Relaxed structures from a DFT study of Al at the Σ3 (112)[1-10] symmetric tilt grain boundary in fcc Rh

They can include metastable forms and reference structures, such as a clean host or a free molecule. Learned potentials proposed many of the starting structures, and made any amorphous part.

A slab (1 Al and 127 Rh atoms), relaxed in r2SCAN with the first 24 atoms held:
128
Lattice="5.3749 6.5829 0 -5.3749 6.5829 0 0 0 36.99" pbc="T T F"
Rh -4.706 7.118 16.522
Rh -2.018 7.118 16.522
Rh 0.669 7.118 16.522
Rh 3.356 7.118 16.522
Rh -0.675 2.756 17.149
Rh 2.013 2.756 17.149
Rh -0.675 9.339 17.149
Rh 2.013 9.339 17.149
Rh -2.019 4.884 17.958
Rh 0.669 4.884 17.958
Rh 3.357 4.884 17.958
Rh 0.669 11.467 17.958
Rh 0.669 1.593 19.028
Rh -2.018 8.175 19.028
Rh 0.669 8.175 19.028
Rh 3.356 8.175 19.028
Rh -3.362 6.047 19.837
Rh -0.675 6.047 19.837
Rh 2.013 6.048 19.837
Rh 4.7 6.047 19.837
Rh -2.019 3.826 20.464
Rh 0.669 3.826 20.464
Rh -2.018 10.409 20.464
Rh 0.669 10.409 20.464
Rh -3.363 5.005 6.497
Rh -0.675 5.005 6.497
Rh 2.012 5.005 6.497
Rh -0.675 11.587 6.497
Rh -4.708 7.146 7.215
Rh -2.021 7.146 7.216
Rh 0.667 7.146 7.215
Rh 3.354 7.146 7.215
Rh -0.676 2.737 7.86
Rh 2.012 2.737 7.86
Rh -0.676 9.32 7.86
Rh 2.012 9.32 7.86
Rh -2.019 4.941 8.714
Rh 0.668 4.941 8.714
Rh 3.356 4.941 8.714
Rh 0.668 11.524 8.714
Rh -3.363 7.164 9.509
Rh -0.676 7.164 9.509
Rh 2.011 7.164 9.509
Rh 4.699 7.164 9.509
Rh -2.019 2.762 10.22
Rh 0.669 2.763 10.22
Rh -2.019 9.345 10.22
Rh 0.669 9.345 10.22
Rh -3.362 4.943 11.012
Rh -0.674 4.943 11.012
Rh 2.013 4.943 11.012
Rh -0.674 11.526 11.012
Rh -4.706 7.135 11.808
Rh -2.019 7.136 11.808
Rh 0.669 7.136 11.808
Rh 3.356 7.136 11.808
Rh -0.674 2.758 12.543
Rh 2.013 2.758 12.543
Rh -0.674 9.341 12.543
Rh 2.013 9.341 12.543
Rh -2.019 4.954 13.348
Rh 0.669 4.954 13.348
Rh 3.356 4.954 13.348
Rh 0.669 11.537 13.348
Rh -3.362 7.141 14.149
Rh -0.675 7.141 14.149
Rh 2.013 7.141 14.149
Rh 4.7 7.141 14.149
Rh -2.018 2.742 14.849
Rh 0.669 2.742 14.849
Rh -2.019 9.325 14.849
Rh 0.669 9.325 14.849
Rh -3.362 4.951 15.678
Rh -0.674 4.951 15.678
Rh 2.013 4.951 15.678
Rh -0.675 11.534 15.678
Rh -0.675 1.66 21.308
Rh -3.362 8.242 21.308
Rh -0.675 8.243 21.308
Rh 2.013 8.243 21.308
Rh -4.707 6.033 22.133
Rh -2.018 6.034 22.136
Rh 0.67 6.033 22.133
Rh 3.356 6.032 22.136
Rh -0.674 3.849 22.84
Rh 2.015 3.847 22.835
Rh -0.677 10.43 22.835
Rh 2.012 10.431 22.84
Rh 0.668 1.658 23.635
Rh -2.019 8.247 23.643
Rh 0.669 8.241 23.635
Rh 3.356 8.242 23.643
Rh 2.012 6.047 24.443
Rh 4.701 6.047 24.443
Rh -3.362 6.053 24.44
Rh -0.675 6.053 24.44
Rh 0.659 3.845 25.155
Rh -2.019 3.851 25.184
Rh -2.019 10.432 25.187
Rh 0.677 10.429 25.155
Rh -0.674 1.657 25.977
Rh -3.363 8.24 25.973
Rh -0.676 8.239 25.972
Rh 2.011 8.24 25.976
Rh -2.019 6.04 26.761
Rh -4.706 6.052 26.764
Rh 0.669 6.052 26.765
Rh 3.356 6.052 26.77
Rh -0.669 3.875 27.474
Rh 2.02 3.863 27.496
Rh -0.684 10.446 27.495
Rh 2.004 10.458 27.474
Rh 0.675 1.65 28.279
Rh -2.02 8.241 28.265
Rh 0.66 8.234 28.278
Rh 3.355 8.239 28.28
Rh -3.366 6.033 29.119
Rh -0.672 6.033 29.119
Rh 2.017 6.035 29.108
Rh 4.695 6.037 29.108
Rh -2.02 3.862 29.778
Rh 0.654 3.85 29.774
Rh 0.679 10.433 29.775
Al -2.02 10.476 29.791
Rh -0.676 1.723 30.501
Rh 2.011 8.307 30.501
Rh -3.325 8.364 30.493
Rh -0.715 8.363 30.492

A slab (1 Al and 127 Rh atoms), relaxed in r2SCAN with the first 24 atoms held:
128
Lattice="5.3749 6.5829 0 -5.3749 6.5829 0 0 0 36.99" pbc="T T F"
Rh -4.706 7.118 16.522
Rh -2.018 7.118 16.522
Rh 0.669 7.118 16.522
Rh 3.356 7.118 16.522
Rh -0.675 2.756 17.149
Rh 2.013 2.756 17.149
Rh -0.675 9.339 17.149
Rh 2.013 9.339 17.149
Rh -2.019 4.884 17.958
Rh 0.669 4.884 17.958
Rh 3.357 4.884 17.958
Rh 0.669 11.467 17.958
Rh 0.669 1.593 19.028
Rh -2.018 8.175 19.028
Rh 0.669 8.175 19.028
Rh 3.356 8.175 19.028
Rh -3.362 6.047 19.837
Rh -0.675 6.047 19.837
Rh 2.013 6.048 19.837
Rh 4.7 6.047 19.837
Rh -2.019 3.826 20.464
Rh 0.669 3.826 20.464
Rh -2.018 10.409 20.464
Rh 0.669 10.409 20.464
Rh -3.363 5.004 6.496
Rh -0.675 5.005 6.496
Rh 2.012 5.004 6.496
Rh -0.675 11.587 6.496
Rh -4.708 7.146 7.215
Rh -2.021 7.146 7.215
Rh 0.667 7.146 7.215
Rh 3.354 7.146 7.215
Rh -0.676 2.737 7.86
Rh 2.012 2.737 7.86
Rh -0.676 9.32 7.86
Rh 2.012 9.32 7.86
Rh -2.019 4.941 8.713
Rh 0.668 4.941 8.713
Rh 3.355 4.941 8.713
Rh 0.668 11.524 8.713
Rh -3.364 7.164 9.509
Rh -0.676 7.164 9.509
Rh 2.011 7.164 9.509
Rh 4.699 7.164 9.509
Rh -2.019 2.763 10.22
Rh 0.669 2.763 10.22
Rh -2.019 9.345 10.22
Rh 0.669 9.345 10.22
Rh -3.362 4.943 11.012
Rh -0.675 4.943 11.011
Rh 2.013 4.944 11.012
Rh -0.675 11.527 11.011
Rh -4.706 7.136 11.808
Rh -2.019 7.136 11.808
Rh 0.669 7.136 11.808
Rh 3.356 7.136 11.808
Rh -0.675 2.758 12.543
Rh 2.013 2.758 12.543
Rh -0.675 9.341 12.542
Rh 2.013 9.341 12.543
Rh -2.019 4.954 13.348
Rh 0.669 4.954 13.348
Rh 3.356 4.954 13.348
Rh 0.669 11.537 13.348
Rh -3.362 7.141 14.149
Rh -0.675 7.141 14.149
Rh 2.013 7.141 14.148
Rh 4.7 7.141 14.149
Rh -2.018 2.743 14.849
Rh 0.669 2.743 14.849
Rh -2.018 9.325 14.848
Rh 0.669 9.325 14.849
Rh -3.363 4.951 15.678
Rh -0.675 4.952 15.678
Rh 2.013 4.951 15.679
Rh -0.675 11.534 15.678
Rh -0.674 1.66 21.313
Rh -3.364 8.241 21.307
Rh -0.674 8.241 21.306
Rh 2.015 8.241 21.307
Rh -4.706 6.034 22.138
Rh -2.017 6.034 22.137
Rh 0.667 6.034 22.137
Rh 3.356 6.034 22.138
Rh -0.675 3.849 22.839
Rh 2.013 3.848 22.835
Rh -0.675 10.43 22.834
Rh 2.012 10.431 22.835
Rh 0.671 1.66 23.643
Rh -2.017 8.244 23.636
Rh 0.666 8.245 23.636
Rh 3.354 8.242 23.643
Rh -3.362 6.044 24.442
Rh 2.012 6.044 24.442
Rh 4.7 6.048 24.447
Rh -0.675 6.051 24.45
Rh -2.02 3.845 25.175
Rh 0.67 3.845 25.175
Rh -2.018 10.424 25.18
Rh 0.668 10.424 25.18
Rh -3.375 8.234 25.949
Rh 2.025 8.234 25.949
Rh -0.675 1.655 25.983
Rh -0.675 8.24 25.972
Rh -4.702 6.055 26.767
Rh -2.013 6.054 26.771
Rh 0.662 6.053 26.772
Rh 3.351 6.055 26.767
Rh -0.676 3.861 27.476
Rh 2.014 3.87 27.48
Rh -0.676 10.449 27.489
Rh 2.009 10.454 27.481
Rh 0.683 1.656 28.275
Rh -2.016 8.223 28.274
Rh 0.665 8.223 28.272
Rh 3.34 8.239 28.275
Rh -3.357 6.041 29.108
Rh 2.005 6.041 29.108
Rh 4.698 6.027 29.128
Rh -0.676 6.038 29.152
Rh -2.04 3.852 29.774
Rh 0.688 3.851 29.775
Rh -2.014 10.45 29.775
Rh 0.662 10.45 29.775
Al -0.676 8.31 30.439
Rh -0.677 1.725 30.489
Rh -3.376 8.288 30.506
Rh 2.023 8.288 30.507

A slab (1 Al and 127 Rh atoms), relaxed in r2SCAN with the first 24 atoms held:
128
Lattice="5.3749 6.5829 0 -5.3749 6.5829 0 0 0 36.99" pbc="T T F"
Rh -4.706 7.118 16.522
Rh -2.018 7.118 16.522
Rh 0.669 7.118 16.522
Rh 3.356 7.118 16.522
Rh -0.675 2.756 17.149
Rh 2.013 2.756 17.149
Rh -0.675 9.339 17.149
Rh 2.013 9.339 17.149
Rh -2.019 4.884 17.958
Rh 0.669 4.884 17.958
Rh 3.357 4.884 17.958
Rh 0.669 11.467 17.958
Rh 0.669 1.593 19.028
Rh -2.018 8.175 19.028
Rh 0.669 8.175 19.028
Rh 3.356 8.175 19.028
Rh -3.362 6.047 19.837
Rh -0.675 6.047 19.837
Rh 2.013 6.048 19.837
Rh 4.7 6.047 19.837
Rh -2.019 3.826 20.464
Rh 0.669 3.826 20.464
Rh -2.018 10.409 20.464
Rh 0.669 10.409 20.464
Rh -3.363 5.004 6.497
Rh -0.676 5.004 6.497
Rh 2.012 5.004 6.497
Rh -0.676 11.587 6.497
Rh -4.708 7.145 7.216
Rh -2.021 7.145 7.216
Rh 0.667 7.145 7.216
Rh 3.354 7.145 7.216
Rh -0.676 2.736 7.861
Rh 2.012 2.736 7.861
Rh -0.676 9.319 7.861
Rh 2.011 9.319 7.862
Rh -2.019 4.94 8.714
Rh 0.668 4.94 8.714
Rh 3.355 4.94 8.714
Rh 0.668 11.523 8.714
Rh -3.364 7.163 9.51
Rh -0.676 7.163 9.51
Rh 2.011 7.163 9.51
Rh 4.699 7.163 9.51
Rh -2.019 2.761 10.221
Rh 0.669 2.761 10.221
Rh -2.019 9.344 10.221
Rh 0.668 9.344 10.221
Rh -3.362 4.942 11.013
Rh -0.675 4.942 11.013
Rh 2.013 4.942 11.013
Rh -0.675 11.525 11.013
Rh -4.706 7.135 11.809
Rh -2.019 7.134 11.809
Rh 0.669 7.135 11.808
Rh 3.356 7.135 11.809
Rh -0.675 2.757 12.543
Rh 2.013 2.757 12.544
Rh -0.675 9.34 12.544
Rh 2.013 9.34 12.543
Rh -2.019 4.953 13.348
Rh 0.668 4.953 13.349
Rh 3.356 4.953 13.348
Rh 0.669 11.536 13.349
Rh -3.363 7.14 14.149
Rh -0.675 7.14 14.149
Rh 2.012 7.14 14.149
Rh 4.7 7.14 14.149
Rh -2.018 2.742 14.849
Rh 0.669 2.742 14.849
Rh -2.019 9.325 14.849
Rh 0.669 9.325 14.849
Rh -3.362 4.951 15.679
Rh -0.675 4.951 15.679
Rh 2.013 4.951 15.679
Rh -0.675 11.534 15.678
Rh -0.673 1.658 21.311
Rh -3.362 8.242 21.303
Rh -0.675 8.242 21.303
Rh 2.01 8.241 21.311
Rh -4.704 6.031 22.136
Rh -2.019 6.037 22.14
Rh 0.666 6.031 22.136
Rh 3.356 6.034 22.14
Rh 2.013 3.846 22.838
Rh -0.677 3.85 22.834
Rh -0.675 10.429 22.838
Rh 2.014 10.434 22.834
Rh 0.666 1.662 23.628
Rh -2.019 8.244 23.64
Rh 0.67 8.245 23.627
Rh 3.355 8.247 23.637
Rh 2.008 6.047 24.445
Rh 4.704 6.047 24.445
Rh -3.357 6.051 24.447
Rh -0.681 6.051 24.447
Rh -2.018 3.833 25.172
Rh 0.668 3.844 25.177
Rh -2.019 10.416 25.183
Rh 0.669 10.426 25.178
Rh -0.678 1.648 25.971
Rh -3.366 8.233 25.98
Rh -0.672 8.233 25.98
Rh 2.014 8.232 25.97
Rh 3.355 6.049 26.767
Rh -4.693 6.063 26.757
Rh -2.019 6.071 26.805
Rh 0.654 6.063 26.757
Rh -0.677 3.87 27.469
Rh 2.015 3.864 27.479
Rh -0.68 10.447 27.48
Rh 2.013 10.454 27.468
Rh 0.671 1.649 28.273
Rh 0.665 8.233 28.273
Rh 3.355 8.227 28.275
Al -2.019 8.254 28.265
Rh -3.374 6.023 29.13
Rh -0.668 6.022 29.129
Rh 2.007 6.02 29.121
Rh 4.7 6.02 29.12
Rh -2.021 3.849 29.756
Rh 0.673 3.841 29.769
Rh -2.021 10.419 29.759
Rh 0.659 10.424 29.77
Rh -3.346 8.271 30.445
Rh -0.694 8.272 30.445
Rh -0.672 1.699 30.486
Rh 2.007 8.284 30.485

A slab (1 Al and 128 Rh atoms), relaxed in r2SCAN with the first 24 atoms held:
129
Lattice="5.3749 6.5829 0 -5.3749 6.5829 0 0 0 36.99" pbc="T T F"
Rh -4.706 7.118 16.522
Rh -2.018 7.118 16.522
Rh 0.669 7.118 16.522
Rh 3.356 7.118 16.522
Rh -0.675 2.756 17.149
Rh 2.013 2.756 17.149
Rh -0.675 9.339 17.149
Rh 2.013 9.339 17.149
Rh -2.019 4.884 17.958
Rh 0.669 4.884 17.958
Rh 3.357 4.884 17.958
Rh 0.669 11.467 17.958
Rh 0.669 1.593 19.028
Rh -2.018 8.175 19.028
Rh 0.669 8.175 19.028
Rh 3.356 8.175 19.028
Rh -3.362 6.047 19.837
Rh -0.675 6.047 19.837
Rh 2.013 6.048 19.837
Rh 4.7 6.047 19.837
Rh -2.019 3.826 20.464
Rh 0.669 3.826 20.464
Rh -2.018 10.409 20.464
Rh 0.669 10.409 20.464
Al -2.019 9.464 5.894
Rh -3.362 5.001 6.484
Rh -0.677 5.001 6.483
Rh 2.004 4.967 6.455
Rh -0.668 11.55 6.455
Rh -2.02 7.173 7.09
Rh -4.713 7.144 7.196
Rh 0.672 7.144 7.196
Rh 3.355 7.127 7.189
Rh -0.689 2.738 7.864
Rh 1.96 2.736 7.905
Rh -0.624 9.32 7.907
Rh 2.025 9.321 7.862
Rh -2.019 4.943 8.712
Rh 0.663 4.941 8.704
Rh 3.356 4.936 8.698
Rh 0.674 11.524 8.704
Rh -3.357 7.163 9.484
Rh -0.682 7.163 9.484
Rh 2.005 7.158 9.489
Rh 4.704 7.158 9.489
Rh -2.019 2.752 10.225
Rh 0.654 2.761 10.247
Rh -2.019 9.342 10.235
Rh 0.683 9.344 10.248
Rh -3.359 4.942 11.017
Rh -0.677 4.942 11.017
Rh 2.013 4.94 11.003
Rh -0.675 11.523 11.003
Rh -4.708 7.131 11.803
Rh -2.019 7.136 11.793
Rh 0.67 7.131 11.804
Rh 3.356 7.135 11.797
Rh 2.009 2.757 12.547
Rh -0.671 9.34 12.548
Rh -0.68 2.755 12.553
Rh 2.018 9.338 12.553
Rh -2.018 4.955 13.342
Rh 0.669 4.952 13.346
Rh 3.356 4.953 13.344
Rh 0.668 11.535 13.346
Rh -3.361 7.139 14.145
Rh -0.676 7.14 14.145
Rh 2.011 7.139 14.142
Rh 4.701 7.139 14.142
Rh -2.018 9.323 14.85
Rh -2.018 2.739 14.853
Rh 0.671 2.742 14.852
Rh 0.667 9.325 14.852
Rh -3.361 4.951 15.677
Rh -0.676 4.952 15.677
Rh 2.013 4.952 15.676
Rh -0.674 11.535 15.676
Rh -0.675 1.659 21.308
Rh -3.362 8.242 21.308
Rh -0.675 8.242 21.308
Rh 2.013 8.242 21.309
Rh -4.706 6.033 22.138
Rh -2.019 6.032 22.138
Rh 0.669 6.033 22.138
Rh 3.356 6.033 22.138
Rh -0.675 3.848 22.838
Rh 2.013 3.848 22.838
Rh -0.675 10.431 22.838
Rh 2.012 10.431 22.839
Rh 0.669 1.661 23.639
Rh -2.019 8.244 23.639
Rh 0.669 8.244 23.639
Rh 3.356 8.244 23.639
Rh -3.362 6.048 24.445
Rh -0.675 6.048 24.445
Rh 2.013 6.048 24.445
Rh 4.7 6.048 24.445
Rh -2.019 3.842 25.18
Rh 0.668 3.842 25.18
Rh -2.019 10.425 25.18
Rh 0.669 10.425 25.18
Rh -0.675 1.649 25.976
Rh -3.362 8.232 25.976
Rh -0.675 8.232 25.976
Rh 2.013 8.232 25.976
Rh -4.706 6.051 26.768
Rh -2.019 6.051 26.768
Rh 0.668 6.051 26.768
Rh 3.356 6.051 26.768
Rh -0.676 3.87 27.479
Rh 2.011 3.87 27.479
Rh -0.676 10.453 27.479
Rh 2.011 10.453 27.479
Rh 0.668 1.647 28.274
Rh -2.019 8.229 28.274
Rh 0.668 8.229 28.274
Rh 3.355 8.229 28.274
Rh -3.363 6.025 29.128
Rh -0.676 6.025 29.128
Rh 2.012 6.025 29.128
Rh 4.699 6.025 29.128
Rh -2.021 3.852 29.773
Rh 0.667 3.852 29.773
Rh -2.021 10.434 29.773
Rh 0.667 10.434 29.773
Rh -0.675 1.709 30.492
Rh -3.363 8.292 30.492
Rh -0.676 8.292 30.492
Rh 2.012 8.293 30.492
